Relaxed structures: P4/nmm Ta2Se(001) on F-43m CdTe(100)

4 cells of Ta2Se(001) on 2 of CdTe(100), with [010] along [001]; the film is strained by −3.1% and −3.1% in the plane and +3.5% along its normal. The learned potential PET-MAD placed the film on the substrate, for up to three pairs of terminations. DFT then relaxed up to 6 Å on each side of the interface, with the rest of the substrate held and the rest of the film rigid, and the same atoms of each slab alone.

The interface (14 Cd, 16 Se, 32 Ta and 14 Te atoms), relaxed in r2SCAN+rVV10:
76
Lattice="4.6152 4.6152 0 -4.6152 4.6152 0 0 0 53.76" pbc="T T F"
Cd 2.305 2.304 6.539
Te -0.323 2.311 6.575
Te 0.319 6.923 6.571
Cd 0 0.001 8.251
Cd 0 4.618 8.255
Te -2.309 4.63 9.902
Te 2.308 4.602 9.902
Cd -2.308 2.308 11.527
Cd 2.308 2.308 11.527
Te 0 2.308 13.159
Te 0 6.923 13.159
Cd 0 0 14.79
Cd 0 4.615 14.79
Te -2.308 4.615 16.422
Te 2.308 4.615 16.422
Cd -2.308 2.308 18.054
Cd 2.308 2.308 18.054
Te 0 2.308 19.686
Te 0 6.923 19.686
Cd 0 0 21.317
Cd 0 4.615 21.317
Te -2.292 4.611 22.936
Te 2.292 4.611 22.936
Cd -2.306 6.919 24.574
Cd 2.309 6.919 24.574
Te 0.001 1.969 26.23
Te 0.001 7.254 26.23
Cd 0.001 4.611 26.551
Se 0.011 4.593 29.495
Se -2.296 6.901 29.477
Se 2.319 6.901 29.477
Se 0.011 9.208 29.495
Ta 0.011 2.283 30.786
Ta -2.3 4.593 30.778
Ta 2.322 4.593 30.779
Ta 0.011 6.903 30.786
Ta 0.011 4.593 32.442
Ta -2.296 6.901 32.432
Ta 2.319 6.901 32.432
Ta 0.011 9.208 32.433
Ta 0.011 2.285 34.01
Ta -2.296 4.593 34.01
Ta 2.319 4.593 34.01
Ta 0.011 6.901 34.01
Ta 0.011 4.594 35.687
Ta -2.297 6.902 35.687
Ta 2.319 6.902 35.687
Ta 0.011 9.209 35.687
Se 0.011 2.285 36.974
Se -2.296 4.593 36.974
Se 2.319 4.593 36.974
Se 0.011 6.901 36.974
Se 0.011 4.593 39.822
Se -2.297 6.901 39.822
Se 2.319 6.901 39.822
Se 0.011 9.209 39.822
Ta 0.012 2.286 41.107
Ta -2.296 4.594 41.107
Ta 2.319 4.594 41.107
Ta 0.012 6.901 41.107
Ta 0.012 4.593 42.785
Ta -2.296 6.901 42.785
Ta 2.32 6.901 42.785
Ta 0.012 9.209 42.785
Ta 0.013 2.286 44.341
Ta -2.295 4.594 44.341
Ta 2.321 4.594 44.341
Ta 0.013 6.901 44.341
Ta 0.01 4.593 45.995
Ta -2.298 6.9 45.995
Ta 2.317 6.9 45.995
Ta 0.009 9.208 45.995
Se 0.009 2.288 47.265
Se -2.298 4.595 47.265
Se 2.317 4.595 47.265
Se 0.009 6.903 47.265

The strained slab of P4/nmm Ta2Se(001) alone (16 Se and 32 Ta atoms), relaxed in r2SCAN+rVV10:
48
Lattice="4.6152 4.6152 0 -4.6152 4.6152 0 0 0 32" pbc="T T F"
Se 0.017 4.59 7.099
Se -2.291 6.897 7.099
Se 2.325 6.897 7.099
Se 0.017 9.205 7.099
Ta 0.017 2.282 8.393
Ta -2.291 4.59 8.393
Ta 2.324 4.59 8.393
Ta 0.017 6.898 8.393
Ta 0.017 4.59 10.04
Ta -2.291 6.897 10.04
Ta 2.325 6.897 10.04
Ta 0.017 9.205 10.04
Ta 0.018 2.281 11.613
Ta -2.29 4.589 11.613
Ta 2.325 4.589 11.613
Ta 0.018 6.897 11.613
Ta 0.017 4.59 13.291
Ta -2.291 6.898 13.291
Ta 2.325 6.898 13.291
Ta 0.017 9.205 13.291
Se 0.017 2.281 14.577
Se -2.29 4.589 14.577
Se 2.325 4.589 14.577
Se 0.017 6.896 14.577
Se 0.017 4.589 17.426
Se -2.291 6.897 17.426
Se 2.325 6.897 17.426
Se 0.017 9.204 17.426
Ta 0.018 2.282 18.711
Ta -2.29 4.59 18.711
Ta 2.325 4.59 18.711
Ta 0.018 6.897 18.711
Ta 0.018 4.589 20.388
Ta -2.289 6.897 20.388
Ta 2.326 6.897 20.388
Ta 0.018 9.204 20.388
Ta 0.019 2.282 21.944
Ta -2.289 4.59 21.944
Ta 2.327 4.59 21.944
Ta 0.019 6.897 21.944
Ta 0.016 4.589 23.598
Ta -2.292 6.896 23.598
Ta 2.323 6.896 23.598
Ta 0.016 9.204 23.598
Se 0.016 2.284 24.868
Se -2.292 4.591 24.868
Se 2.323 4.591 24.868
Se 0.016 6.899 24.868

The interface (14 Cd, 16 Se, 32 Ta and 14 Te atoms), relaxed in r2SCAN+rVV10:
76
Lattice="4.6152 4.6152 0 -4.6152 4.6152 0 0 0 57.6" pbc="T T F"
Te -0.024 2.299 6.703
Cd 0.002 0.595 8.774
Cd 0.013 4.02 8.764
Te -2.304 4.622 10.288
Te 2.309 4.622 10.299
Cd -2.283 6.926 11.943
Cd 2.286 6.935 11.945
Te 0 2.308 13.566
Te 0 6.923 13.566
Cd 0 0 15.197
Cd 0 4.615 15.197
Te -2.308 4.615 16.829
Te 2.308 4.615 16.829
Cd -2.308 2.308 18.461
Cd 2.308 2.308 18.461
Te 0 2.308 20.092
Te 0 6.923 20.092
Cd 0 0 21.724
Cd 0 4.615 21.724
Te -2.308 4.615 23.356
Te 2.308 4.615 23.356
Cd 2.308 2.33 24.974
Cd 2.307 6.908 24.961
Te -0.008 2.279 26.622
Te 0.009 6.897 26.624
Cd -4.035 4.571 28.141
Cd -0.577 4.569 28.135
Te -2.303 4.792 30.183
Se 0.004 0.156 33.149
Se 0.009 4.771 33.149
Se -2.301 2.46 33.157
Se 2.314 2.468 33.157
Ta 0.005 2.463 34.44
Ta -2.301 4.772 34.446
Ta 2.314 4.772 34.442
Ta 0.007 7.078 34.441
Ta 0.005 0.155 36.093
Ta -2.301 2.461 36.094
Ta 2.314 2.466 36.094
Ta 0.009 4.77 36.093
Ta 0.007 2.462 37.667
Ta -2.301 4.77 37.667
Ta 2.314 4.77 37.667
Ta 0.007 7.078 37.667
Ta 0.006 0.156 39.345
Ta -2.301 2.464 39.345
Ta 2.314 2.464 39.345
Ta 0.006 4.771 39.345
Se 0.007 2.462 40.631
Se -2.301 4.77 40.631
Se 2.314 4.77 40.631
Se 0.007 7.078 40.631
Se 0.006 0.155 43.48
Se -2.301 2.463 43.48
Se 2.314 2.463 43.48
Se 0.006 4.77 43.48
Ta 0.007 2.463 44.765
Ta -2.3 4.771 44.765
Ta 2.315 4.771 44.765
Ta 0.007 7.078 44.765
Ta 0.008 0.155 46.442
Ta -2.3 2.463 46.442
Ta 2.315 2.463 46.442
Ta 0.008 4.77 46.442
Ta 0.008 2.463 47.998
Ta -2.299 4.771 47.998
Ta 2.316 4.771 47.998
Ta 0.008 7.078 47.998
Ta 0.005 0.154 49.652
Ta -2.303 2.462 49.652
Ta 2.313 2.462 49.652
Ta 0.005 4.77 49.652
Se 0.005 2.465 50.922
Se -2.303 4.772 50.922
Se 2.312 4.772 50.922
Se 0.005 7.08 50.922
